Relaxed crystal structures

NaNd(SO4)2 (P-1), relaxed in r2SCAN:
{"group": "P-1", "cell": {"a": 6.313, "b": 6.952, "c": 7.123, "alpha": 99.05, "beta": 96.35, "gamma": 90.7}, "sites": [["Na", "2i", 0.0595, 0.193, 0.2876], ["Nd", "2i", 0.3618, 0.6947, 0.2048], ["S", "2i", 0.1323, 0.3177, 0.7856], ["S", "2i", 0.4361, 0.7873, 0.7144], ["O", "2i", 0.0023, 0.1608, 0.8406], ["O", "2i", 0.0175, 0.5268, 0.2494], ["O", "2i", 0.247, 0.2458, 0.621], ["O", "2i", 0.2856, 0.7927, 0.5404], ["O", "2i", 0.3026, 0.393, 0.9445], ["O", "2i", 0.3115, 0.794, 0.879], ["O", "2i", 0.4108, 0.0446, 0.2535], ["O", "2i", 0.4399, 0.391, 0.3126]]}

KNd(SO4)2 (C2/m), relaxed in r2SCAN:
{"group": "C2/m", "cell": {"a": 9.237, "b": 10.923, "c": 6.51, "beta": 96.02}, "sites": [["K", "4g", 0, 0.1969, 0], ["Nd", "4i", 0.3, 0, 0.6342], ["S", "4h", 0, 0.215, 0.5], ["S", "4i", 0.3062, 0, 0.1321], ["O", "4i", 0.1775, 0, 0.2492], ["O", "4i", 0.4323, 0, 0.2961], ["O", "8j", 0.0939, 0.1368, 0.6438], ["O", "8j", 0.0938, 0.2913, 0.3815], ["O", "8j", 0.1905, 0.3923, 0.0049]]}

NaNd(SeO4)2 (P-1), relaxed in r2SCAN:
{"group": "P-1", "cell": {"a": 6.58, "b": 7.114, "c": 7.348, "alpha": 99.29, "beta": 96.82, "gamma": 89.58}, "sites": [["Na", "2i", 0.0723, 0.1916, 0.282], ["Nd", "2i", 0.3557, 0.694, 0.1984], ["Se", "2i", 0.1344, 0.3141, 0.784], ["Se", "2i", 0.428, 0.7848, 0.7115], ["O", "2i", -0.0068, 0.1459, 0.839], ["O", "2i", 0.0335, 0.516, 0.2377], ["O", "2i", 0.259, 0.2429, 0.606], ["O", "2i", 0.2732, 0.7952, 0.5204], ["O", "2i", 0.3229, 0.3872, 0.952], ["O", "2i", 0.2853, 0.786, 0.8807], ["O", "2i", 0.4095, 0.0345, 0.2408], ["O", "2i", 0.434, 0.407, 0.3184]]}

LiNd(SeO4)2 (P-1), relaxed in r2SCAN:
{"group": "P-1", "cell": {"a": 6.936, "b": 6.773, "c": 7.309, "alpha": 101.36, "beta": 101.47, "gamma": 89.14}, "sites": [["Li", "2i", 0.0113, 0.1892, 0.2788], ["Nd", "2i", 0.3182, 0.6851, 0.1514], ["Se", "2i", 0.1177, 0.3048, 0.7549], ["Se", "2i", 0.4426, 0.7819, 0.6985], ["O", "2i", -0.0016, 0.1274, 0.8191], ["O", "2i", 0.023, 0.4976, 0.2005], ["O", "2i", 0.1548, 0.2483, 0.5402], ["O", "2i", 0.326, 0.8078, 0.4878], ["O", "2i", 0.3339, 0.3593, 0.9041], ["O", "2i", 0.2746, 0.7772, 0.8302], ["O", "2i", 0.4029, 0.0295, 0.2035], ["O", "2i", 0.4334, 0.4241, 0.3086]]}

LiNd(SO4)2 (P-1), relaxed in r2SCAN:
{"group": "P-1", "cell": {"a": 6.739, "b": 6.493, "c": 7.068, "alpha": 101.54, "beta": 98.69, "gamma": 90.36}, "sites": [["Li", "2i", -0.027, 0.1998, 0.3154], ["Nd", "2i", 0.3156, 0.6784, 0.1695], ["S", "2i", 0.1281, 0.3123, 0.7553], ["S", "2i", 0.4318, 0.7897, 0.704], ["O", "2i", 0.0097, 0.14, 0.8038], ["O", "2i", -0.0041, 0.4964, 0.2066], ["O", "2i", 0.1695, 0.2613, 0.5568], ["O", "2i", 0.2799, 0.7609, 0.525], ["O", "2i", 0.3209, 0.3582, 0.8956], ["O", "2i", 0.3165, 0.8144, 0.8702], ["O", "2i", 0.4413, 0.0219, 0.2808], ["O", "2i", 0.4407, 0.3923, 0.3001]]}
